Relaxed structures: Mo(110) on YF3(111) (β-YF3 structure)

The metal film is strained to fit the substrate, and the learned potential PET-MAD placed it. DFT then relaxed the substrate's upper half and the film's two nearest planes, with the rest of the film rigid.

The substrate's slab alone (36 F and 12 Y atoms), relaxed in r2SCAN+rVV10:
48
Lattice="7.7072 0 0 2.4516 7.7232 0 0 0 29.1013" pbc="T T F"
F 6.72 6.795 5.5
F 1.054 1.328 5.818
F 6.737 3.662 6.091
F 4.523 5.338 6.112
Y 4.762 7.451 6.529
F 4.141 1.261 6.56
F 2.615 3.462 6.693
Y 8.161 7.324 7.004
Y 4.777 3.373 7.166
F 6.476 1.601 7.388
F 2.681 6.955 7.369
Y 8.327 2.959 7.475
F 8.568 5.274 7.773
F 6.22 6.739 8.098
F 2.011 1.221 8.188
F 6.459 3.982 8.595
F 4.11 4.926 8.676
F 4.42 2.166 9.217
F 8.524 7.484 9.17
F 1.962 3.548 9.325
Y 2.243 5.787 9.659
F 7.787 1.859 9.786
F 4.093 7.111 9.885
Y 5.788 5.578 10.058
Y 2.265 1.579 10.375
F 3.97 0.038 10.596
F 7.985 5.317 10.629
Y 5.826 1.395 10.816
F 6.123 3.598 11.156
F 3.645 4.946 11.255
F 9.69 7.387 11.298
F 3.944 2.236 11.784
F 1.581 3.168 11.873
F 6.063 5.908 12.283
F 1.838 0.418 12.361
F 7.194 1.879 12.712
Y 7.433 4.183 13.036
F 5.379 0.195 13.118
F 9.28 5.537 13.074
Y 3.272 3.765 13.304
Y 10.058 7.541 13.453
F 5.433 3.677 13.788
F 3.916 5.882 13.887
Y 5.746 7.421 13.922
F 3.531 1.807 14.356
F 1.322 3.485 14.4
F 6.99 5.815 14.663
F 1.339 0.343 14.96

The strained film alone (36 Mo atoms), relaxed in r2SCAN+rVV10:
36
Lattice="7.7072 0 0 2.4516 7.7232 0 0 0 29.1013" pbc="T T F"
Mo 1.357 2.243 16.934
Mo 3.926 2.243 16.934
Mo 6.495 2.243 16.934
Mo 3.031 4.818 16.934
Mo 5.6 4.818 16.934
Mo 8.169 4.818 16.934
Mo 4.705 7.392 16.934
Mo 7.274 7.392 16.934
Mo 9.843 7.392 16.934
Mo 0.524 0.962 19.142
Mo 3.093 0.962 19.142
Mo 5.662 0.962 19.142
Mo 2.198 3.536 19.142
Mo 4.767 3.536 19.142
Mo 7.336 3.536 19.142
Mo 3.872 6.111 19.142
Mo 6.441 6.111 19.142
Mo 9.01 6.111 19.142
Mo 1.36 2.247 21.43
Mo 3.929 2.247 21.43
Mo 6.498 2.247 21.43
Mo 3.033 4.822 21.43
Mo 5.602 4.822 21.43
Mo 8.171 4.822 21.43
Mo 4.707 7.396 21.43
Mo 7.276 7.396 21.43
Mo 9.845 7.396 21.43
Mo 0.523 0.96 23.653
Mo 3.092 0.96 23.653
Mo 5.661 0.96 23.653
Mo 2.196 3.534 23.653
Mo 4.766 3.534 23.653
Mo 7.335 3.534 23.653
Mo 3.87 6.109 23.653
Mo 6.439 6.109 23.653
Mo 9.008 6.109 23.653
